Relaxed structures: Cs3TeO3F3

In Cs3TeO3F3, every Cs atom was replaced by Na, K or Rb. Each began in the structure of Cs3TeO3F3, and the atoms and the lattice relaxed within its symmetry.

Cs3TeO3F3 (R3), relaxed in r2SCAN+D4 (our DFT code):
{"group": "R3", "cell": {"a": 6.723, "c": 16.405}, "sites": [["Cs", "3a", 0, 0, 0.0007], ["Cs", "3a", 0, 0, 0.2436], ["Cs", "3a", 0, 0, 0.4964], ["F", "9b", 0.1842, 0.7662, 0.3391], ["O", "9b", 0.0514, 0.4981, 0.473], ["Te", "3a", 0, 0, 0.7577]]}

Cs3TeO3F3 (R3), relaxed in MS0 (VASP):
{"group": "R3", "cell": {"a": 6.789, "c": 16.548}, "sites": [["Cs", "3a", 0, 0, 0.0016], ["Cs", "3a", 0, 0, 0.2433], ["Cs", "3a", 0, 0, 0.4978], ["F", "9b", 0.1751, 0.7555, 0.3388], ["O", "9b", 0.0527, 0.4877, 0.4727], ["Te", "3a", 0, 0, 0.7577]]}

Na3TeO3F3 (R3), relaxed in PBEsol (our DFT code) (doubtful: two programs disagree under PBEsol):
{"group": "R3", "cell": {"a": 5.689, "c": 14.532}, "sites": [["F", "9b", 0.0937, 0.698, 0.3222], ["Na", "3a", 0, 0, 0.0343], ["Na", "3a", 0, 0, 0.2414], ["Na", "3a", 0, 0, 0.5189], ["O", "9b", 0.0188, 0.3979, 0.4731], ["Te", "3a", 0, 0, 0.7543]]}

Na3TeO3F3 (R3), relaxed in r2SCAN+D4 (our DFT code):
{"group": "R3", "cell": {"a": 5.644, "c": 14.308}, "sites": [["F", "9b", 0.0317, 0.7605, 0.345], ["Na", "3a", 0, 0, 0.4804], ["Na", "3a", 0, 0, 0.7583], ["Na", "3a", 0, 0, 0.9672], ["O", "9b", 0.0639, 0.3517, 0.8597], ["Te", "3a", 0, 0, 0.2455]]}

Na3TeO3F3 (R3), relaxed in MS0 (VASP):
{"group": "R3", "cell": {"a": 5.651, "c": 14.449}, "sites": [["F", "9b", 0.091, 0.6957, 0.3214], ["Na", "3a", 0, 0, 0.0343], ["Na", "3a", 0, 0, 0.2417], ["Na", "3a", 0, 0, 0.5209], ["O", "9b", 0.0163, 0.3934, 0.473], ["Te", "3a", 0, 0, 0.7544]]}

K3TeO3F3 (R3), relaxed in r2SCAN+D4 (our DFT code):
{"group": "R3", "cell": {"a": 6.26, "c": 14.953}, "sites": [["F", "9b", 0.1366, 0.7268, 0.3302], ["K", "3a", 0, 0, 0.009], ["K", "3a", 0, 0, 0.2444], ["K", "3a", 0, 0, 0.5048], ["O", "9b", 0.0403, 0.4457, 0.4761], ["Te", "3a", 0, 0, 0.7573]]}

K3TeO3F3 (R3), relaxed in MS0 (VASP):
{"group": "R3", "cell": {"a": 6.3, "c": 15.236}, "sites": [["F", "9b", 0.1351, 0.7251, 0.3303], ["K", "3a", 0, 0, 0.0116], ["K", "3a", 0, 0, 0.2444], ["K", "3a", 0, 0, 0.5068], ["O", "9b", 0.0396, 0.4431, 0.4746], ["Te", "3a", 0, 0, 0.7569]]}

Rb3TeO3F3 (R3), relaxed in r2SCAN+D4 (our DFT code):
{"group": "R3", "cell": {"a": 6.493, "c": 15.488}, "sites": [["F", "9b", 0.154, 0.7391, 0.334], ["O", "9b", 0.0472, 0.4651, 0.4754], ["Rb", "3a", 0, 0, 0.0036], ["Rb", "3a", 0, 0, 0.2447], ["Rb", "3a", 0, 0, 0.5003], ["Te", "3a", 0, 0, 0.7577]]}

Rb3TeO3F3 (R3), relaxed in MS0 (VASP):
{"group": "R3", "cell": {"a": 6.544, "c": 15.715}, "sites": [["F", "9b", 0.1514, 0.7359, 0.3341], ["O", "9b", 0.0473, 0.4616, 0.4745], ["Rb", "3a", 0, 0, 0.005], ["Rb", "3a", 0, 0, 0.2444], ["Rb", "3a", 0, 0, 0.5019], ["Te", "3a", 0, 0, 0.7576]]}

Rb3TeO3F3 (R3), held on the lattice of Cs3TeO3F3, relaxed in r2SCAN+D4 (our DFT code):
{"group": "R3", "cell": {"a": 6.722, "c": 16.411}, "sites": [["F", "9b", 0.1586, 0.7372, 0.3361], ["O", "9b", 0.055, 0.47, 0.4707], ["Rb", "3a", 0, 0, 0.0124], ["Rb", "3a", 0, 0, 0.2395], ["Rb", "3a", 0, 0, 0.5066], ["Te", "3a", 0, 0, 0.7559]]}

Rb3TeO3F3 (R3), held on the lattice of Cs3TeO3F3, relaxed in MS0 (VASP):
{"group": "R3", "cell": {"a": 6.793, "c": 16.529}, "sites": [["F", "9b", 0.1544, 0.7311, 0.3355], ["O", "9b", 0.0565, 0.4651, 0.4702], ["Rb", "3a", 0, 0, 0.0134], ["Rb", "3a", 0, 0, 0.2402], ["Rb", "3a", 0, 0, 0.5081], ["Te", "3a", 0, 0, 0.7558]]}
